Relaxed surfaces of SbAsSe3 (R3m)

Miller indices refer to the conventional cell with roughly a = 3.9 Å, c = 27.8 Å. A slab's termination, or an adsorbate's site, needn't be the most stable one. Unless it was free, the lattice is the bulk crystal's, which may come from another functional.

A (0001) slab (2 As, 2 Sb and 6 Se atoms), relaxed in r2SCAN+rVV10 with the first 4 atoms held:
10
Lattice="3.9003 0 0 -1.9501 3.3777 0 0 0 30.4282" pbc="T T F"
Sb 0 0 12.165
Se 1.95 1.126 13.778
Se 0 2.252 16.651
As 0 0 18.04
Se 0 0 7.157
As 1.95 1.126 8.536
Se 0 2.252 10.264
Se 1.95 1.126 19.758
Sb 0 2.252 21.668
Se 0 0 23.278

A (11-20) slab (6 As, 6 Sb and 18 Se atoms), relaxed in r2SCAN+rVV10 with the first 10 atoms held:
30
Lattice="6.7555 0 0 2.2518 9.5106 0 0 0 24.0307" pbc="T T F"
Se 4.504 1.563 11.04
Se 2.252 4.436 11.04
As 6.755 5.825 11.04
Se 4.504 7.539 11.04
Sb 2.252 9.461 11.04
Se 1.126 1.563 12.99
Se 5.63 4.436 12.99
As 3.378 5.825 12.99
Se 7.881 7.539 12.99
Sb 5.63 9.461 12.99
Se 4.422 1.263 6.929
Sb 8.848 9.372 6.965
Se 4.638 7.47 7.052
Se 2.546 4.377 7.199
As 7.306 5.633 7.25
As 3.798 5.927 8.742
Se 1.033 1.362 8.777
Se 8.063 7.508 8.76
Sb 5.558 9.333 8.828
Se 5.924 4.442 8.947
Se 2.546 4.442 15.084
Sb 8.936 9.333 15.202
Se 4.41 1.362 15.254
As 7.176 5.927 15.288
Se 4.685 7.508 15.27
Se 5.924 4.377 16.832
As 3.928 5.633 16.78
Se 8.016 7.47 16.979
Se 1.044 1.263 17.102
Sb 5.47 9.372 17.066

A (0 1 -1 11) slab (6 As, 6 Sb and 18 Se atoms), relaxed in r2SCAN+rVV10 with the first 12 atoms held:
30
Lattice="3.9003 0 0 1.9501 15.6154 0 0 0 27.0876" pbc="T T F"
Se 3.9 8.929 11.254
Se 3.9 3.607 11.719
As 1.95 10.668 11.67
Se 3.9 12.605 12.344
Sb 1.95 14.668 13.182
Se 1.95 6.25 13.312
As 3.9 7.989 13.728
Se 1.95 0.928 13.776
Se 1.95 9.926 14.401
Sb 3.9 11.989 15.24
Se 3.9 3.571 15.369
Se 1.95 13.865 15.833
Se 3.9 14.105 7.219
As 3.9 0.387 7.869
Se 1.95 2.205 8.211
Se 1.95 11.411 9.129
Sb 3.9 4.686 9.247
As 3.9 13.133 9.408
Se 1.95 6.384 9.681
Se 1.95 15.218 10.199
Sb 1.95 1.737 11.025
As 1.95 5.256 16.025
Se 3.9 7.216 16.72
Se 1.95 0.857 17.191
Sb 1.95 9.442 17.47
As 3.9 2.386 17.552
Se 3.9 11.301 17.971
Se 1.95 4.551 18.5
Sb 3.9 6.464 19.263
Se 1.95 8.455 19.893

A (01-18) slab (6 As, 6 Sb and 18 Se atoms), relaxed in r2SCAN+rVV10 with the first 10 atoms held:
30
Lattice="3.9003 0 0 0 13.099 0 0 0 27.8365" pbc="T T F"
Se 0 12.386 12.045
As 1.95 1.07 12.183
Se 0 3.089 12.544
Sb 1.95 5.258 13.047
Se 0 7.203 13.339
Se 1.95 10.064 14.497
As 0 11.846 14.635
Se 1.95 0.766 14.996
Sb 0 2.935 15.5
Se 1.95 4.881 15.792
Se 0 3.634 7.235
As 1.95 5.533 7.52
Se 0 7.473 7.566
Sb 1.95 10.138 7.914
Se 0 11.881 8.163
Se 1.95 1.373 9.561
As 0 3.108 9.618
Se 1.95 5.254 9.944
Sb 0 7.541 10.297
Se 1.95 9.509 10.498
Se 0 7.684 17.048
As 1.95 9.444 17.419
Se 0 11.509 17.742
Sb 1.95 0.71 18.056
Se 0 2.624 18.288
Se 1.95 5.303 19.244
As 0 6.869 19.377
Se 1.95 9.186 19.931
Sb 0 11.233 20.37
Se 1.95 0.177 20.639
